Relaxed surfaces of Si2N2O (Cmc21)

Miller indices refer to the conventional cell with roughly a = 8.9 Å, b = 5.5 Å, c = 4.8 Å. A slab's termination, or an adsorbate's site, needn't be the most stable one. Unless it was free, the lattice is the bulk crystal's, which may come from another functional.

A (110) slab (12 N, 6 O and 12 Si atoms), relaxed in r2SCAN:
30
Lattice="4.8563 0 0 0 5.2251 0 0 0 26.2783" pbc="T T F"
N 0.624 3.458 6.911
Si 3.978 3.818 7.322
O 3.399 0.075 7.448
N 3.025 2.649 8.047
Si 1.33 2.885 8.305
Si 3.785 1.205 8.594
N 0.611 1.389 8.878
O 1.161 3.974 9.541
Si 1.364 0.295 9.999
N 3.043 0.704 10.063
N 0.613 0.48 11.542
Si 3.795 0.863 11.611
O 3.539 2.375 12.145
N 3.039 4.98 12.701
Si 1.364 5.216 13.02
Si 3.792 3.532 13.258
N 0.611 3.768 13.577
O 1.111 1.148 14.133
Si 1.366 2.66 14.668
N 3.041 3.043 14.736
N 0.615 2.819 16.215
Si 3.792 3.228 16.279
O 3.589 4.774 16.738
N 3.039 2.135 17.4
Si 1.357 2.319 17.684
Si 3.758 0.638 17.974
N 0.597 0.874 18.231
O 0.971 3.448 18.83
Si 1.55 4.93 18.956
N 3.052 0.065 19.368

A (010) slab (16 N, 8 O and 16 Si atoms), relaxed in r2SCAN:
40
Lattice="4.8563 0 0 0 8.8849 0 0 0 23.3569" pbc="T T F"
O 0.965 0 6.847
N 3.041 1.913 6.843
N 3.041 6.972 6.843
Si 1.552 1.465 7.217
Si 1.552 7.419 7.217
O 3.698 4.442 7.771
Si 3.762 2.837 8.035
Si 3.762 6.048 8.035
N 0.575 2.368 8.256
N 0.575 6.517 8.256
N 3.028 2.528 9.616
N 3.028 6.357 9.616
Si 1.351 2.867 9.748
Si 1.351 6.018 9.748
O 1.053 4.442 9.982
O 3.534 0 10.515
Si 3.774 1.582 10.843
Si 3.774 7.303 10.843
N 0.597 1.948 10.996
N 0.597 6.937 10.996
N 3.025 1.948 12.361
N 3.025 6.937 12.361
Si 1.346 1.582 12.514
Si 1.346 7.303 12.514
O 1.106 0 12.842
O 3.481 4.442 13.375
Si 3.779 2.867 13.608
Si 3.779 6.018 13.608
N 0.6 2.528 13.741
N 0.6 6.357 13.741
N 3.003 2.368 15.101
N 3.003 6.517 15.101
Si 1.334 2.837 15.322
Si 1.334 6.048 15.322
O 1.27 4.442 15.586
Si 3.98 1.465 16.14
Si 3.98 7.419 16.14
O 3.393 0 16.51
N 0.613 1.913 16.514
N 0.613 6.972 16.514

A (100) slab (12 N, 6 O and 12 Si atoms), relaxed in r2SCAN:
30
Lattice="4.8563 0 0 0 5.5014 0 0 0 27.0473" pbc="T T F"
O 3.497 1.133 6.783
Si 3.756 0.833 8.246
N 0.585 0.638 8.84
Si 1.409 4.717 8.781
N 3.05 4.76 8.829
N 0.597 3.362 9.296
N 3.057 1.98 9.436
Si 1.39 1.872 9.727
Si 3.78 3.488 9.727
O 1.082 1.623 11.307
O 3.608 3.902 11.292
Si 1.371 1.925 12.879
Si 3.812 3.575 12.869
N 3.049 2.067 13.236
N 0.623 3.434 13.263
N 0.621 0.684 13.812
N 3.052 4.818 13.785
Si 3.799 0.826 14.169
Si 1.384 4.677 14.179
O 3.51 1.128 15.74
O 1.18 4.35 15.755
Si 3.819 0.879 17.321
Si 1.352 4.764 17.321
N 0.629 0.771 17.612
N 3.025 4.89 17.752
N 3.013 2.113 18.207
N 0.621 3.493 18.218
Si 3.837 3.535 18.266
Si 1.328 1.917 18.802
O 1.069 1.617 20.264

A (221) slab (20 N, 10 O and 20 Si atoms), relaxed in r2SCAN with the first 20 atoms held:
50
Lattice="5.2251 0 0 2.3289 10.7801 0 0 0 24.6444" pbc="T T F"
Si 4.021 3.683 10.457
Si 4.893 0.884 10.673
Si 6.692 8.776 11.074
Si 2.339 5.977 11.29
N 4.503 2.362 11.463
N 3.784 5.054 11.47
O 5.182 8.315 11.458
N 2.576 7.624 11.73
N 7.082 10.315 11.738
O 1.178 5.271 12.181
Si 4.021 8.058 12.564
Si 4.893 5.259 12.781
Si 4.363 2.371 13.181
Si 2.339 10.352 13.397
O 2.853 1.91 13.565
N 4.503 6.738 13.57
N 3.784 9.429 13.577
N 5.472 1.219 13.837
N 4.753 3.91 13.845
O 6.403 9.647 14.288
O 7.287 10.268 7.113
Si 1.226 0.015 7.354
O 2.907 7.404 7.414
N 1.757 1.511 7.513
N 5.585 6.779 7.544
Si 4.412 7.846 7.528
N 4.676 9.535 7.605
Si 6.211 10.046 8.37
Si 1.658 7.215 8.484
Si 2.315 1.602 9.101
Si 1.436 4.387 9.111
N 3.769 0.67 9.328
O 5.149 3.922 9.276
N 6.777 8.739 9.317
N 2.585 3.251 9.568
N 1.905 5.934 9.601
O 1.18 0.919 10.067
Si 1.715 1.579 14.768
Si 4.954 9.61 15.021
Si 4.099 6.905 15.257
O 2.479 7.161 15.27
Si 5.086 3.977 15.532
N 2.176 0.285 15.697
N 1.338 3.095 15.721
N 5.078 5.626 15.858
N 5.148 8.079 15.929
Si 6.426 6.657 16.207
O 3.867 3.345 16.439
Si 2.426 4.067 16.596
N 2.122 5.542 17.168
